Relaxed crystal structures

Ag3CuRh2O6 (C2/m), relaxed in r2SCAN:
{"group": "C2/m", "cell": {"a": 5.265, "b": 9.118, "c": 6.454, "beta": 105.86}, "sites": [["Ag", "2a", 0, 0, 0], ["Ag", "4g", 0, 0.3324, 0], ["Cu", "2d", 0, 0.5, 0.5], ["Rh", "4h", 0, 0.1667, 0.5], ["O", "4i", 0.1135, 0, 0.3373], ["O", "8j", 0.1117, 0.3337, 0.3371]]}

KCuIr2O6 (P-31m), relaxed in r2SCAN:
{"group": "P-31m", "cell": {"a": 5.27, "c": 6.322}, "sites": [["K", "1b", 0, 0, 0.5], ["Cu", "1a", 0, 0, 0], ["Ir", "2c", "1/3", "2/3", 0], ["O", "6k", 0.3397, 0, 0.1561]]}

KCu3Rh6O12 (P-62m), relaxed in r2SCAN:
{"group": "P-62m", "cell": {"a": 5.323, "c": 11.888}, "sites": [["K", "1b", 0, 0, 0.5], ["Cu", "1a", 0, 0, 0], ["Cu", "2c", "1/3", "2/3", 0], ["Rh", "6i", 0.3338, 0, 0.2398], ["O", "2e", 0, 0, 0.1534], ["O", "4h", "1/3", "2/3", 0.1532], ["O", "6i", 0.6674, 0, 0.3195]]}

KCu3Cr6O12 (P-62m), relaxed in r2SCAN:
{"group": "P-62m", "cell": {"a": 5.098, "c": 12.021}, "sites": [["K", "1b", 0, 0, 0.5], ["Cu", "1a", 0, 0, 0], ["Cu", "2c", "1/3", "2/3", 0], ["Cr", "6i", 0.3341, 0, 0.2395], ["O", "2e", 0, 0, 0.1521], ["O", "4h", "1/3", "2/3", 0.152], ["O", "6i", 0.6683, 0, 0.3157]]}

KCu2Rh6O12 (C2/m), relaxed in r2SCAN:
{"group": "C2/m", "cell": {"a": 5.391, "b": 8.947, "c": 11.276, "beta": 91.61}, "sites": [["K", "2d", 0, 0.5, 0.5], ["Cu", "4g", 0, 0.3234, 0], ["Rh", "4i", 0.8258, 0, 0.2179], ["Rh", "8j", 0.8228, 0.3342, 0.2271], ["O", "4i", 0.5015, 0, 0.1185], ["O", "8j", 0.4978, 0.3238, 0.1301], ["O", "4i", 0.1499, 0, 0.3106], ["O", "8j", 0.1646, 0.3371, 0.3091]]}

NaCu4Rh8O16 (P-6m2), relaxed in r2SCAN:
{"group": "P-6m2", "cell": {"a": 6.132, "c": 11.199}, "sites": [["Na", "1b", 0, 0, 0.5], ["Cu", "1a", 0, 0, 0], ["Cu", "3j", 0.5044, 0.4956, 0], ["Rh", "2i", "2/3", "1/3", 0.2582], ["Rh", "6n", 0.1663, 0.8337, 0.2545], ["O", "2g", 0, 0, 0.1622], ["O", "6n", 0.5019, 0.4981, 0.1628], ["O", "2h", "1/3", "2/3", 0.3329], ["O", "6n", 0.8353, 0.1647, 0.3418]]}

LiCu3Rh6O12 (P-31m), relaxed in r2SCAN:
{"group": "P-31m", "cell": {"a": 5.312, "c": 10.395}, "sites": [["Li", "1b", 0, 0, 0.5], ["Cu", "1a", 0, 0, 0], ["Cu", "2c", "1/3", "2/3", 0], ["Rh", "6k", 0.3351, 0, 0.2746], ["O", "2e", 0, 0, 0.176], ["O", "4h", "1/3", "2/3", 0.1749], ["O", "6k", 0.6722, 0, 0.3665]]}

NaCu6Rh9O18 (P31m), relaxed in r2SCAN:
{"group": "P31m", "cell": {"a": 5.322, "c": 16.926}, "sites": [["Na", "1a", 0, 0, 0.0022], ["O", "3c", 0.6695, 0, 0.1052], ["Rh", "3c", 0.3346, 0, 0.1615], ["O", "1a", 0, 0, 0.2218], ["O", "2b", "1/3", "2/3", 0.2224], ["Cu", "1a", 0, 0, 0.3296], ["Cu", "2b", "1/3", "2/3", 0.33], ["O", "1a", 0, 0, 0.4377], ["O", "2b", "1/3", "2/3", 0.4379], ["Rh", "3c", 0.6667, 0, 0.498], ["O", "3c", 0.3337, 0, 0.5582], ["Cu", "3c", 0.3394, 0, 0.6661], ["O", "3c", 0.3387, 0, 0.7737], ["Rh", "1a", 0, 0, 0.8319], ["Rh", "2b", "1/3", "2/3", 0.8358], ["O", "3c", 0.6724, 0, 0.8906]]}

LiCu3Co6O12 (P-31m), relaxed in r2SCAN:
{"group": "P-31m", "cell": {"a": 4.864, "c": 10.419}, "sites": [["Li", "1b", 0, 0, 0.5], ["Cu", "1a", 0, 0, 0], ["Cu", "2c", "1/3", "2/3", 0], ["Co", "6k", 0.3348, 0, 0.2723], ["O", "2e", 0, 0, 0.1762], ["O", "4h", "1/3", "2/3", 0.1756], ["O", "6k", 0.6714, 0, 0.3608]]}

NaCu6Rh9O18 (C2/m), relaxed in r2SCAN:
{"group": "C2/m", "cell": {"a": 5.325, "b": 9.223, "c": 16.849, "beta": 96.06}, "sites": [["Na", "2d", 0, 0.5, 0.5], ["Rh", "2a", 0, 0, 0], ["Rh", "4g", 0, 0.3334, 0], ["O", "4i", 0.3536, 0, 0.0609], ["O", "8j", 0.3536, 0.3333, 0.0607], ["Cu", "4i", 0.39, 0, 0.1701], ["Cu", "8j", 0.39, 0.3333, 0.1697], ["O", "4i", 0.4264, 0, 0.2789], ["O", "8j", 0.4262, 0.3333, 0.2783], ["Rh", "4i", 0.7813, 0, 0.3399], ["Rh", "8j", 0.7795, 0.3327, 0.3398], ["O", "4i", 0.1351, 0, 0.3965], ["O", "8j", 0.131, 0.3347, 0.3965]]}
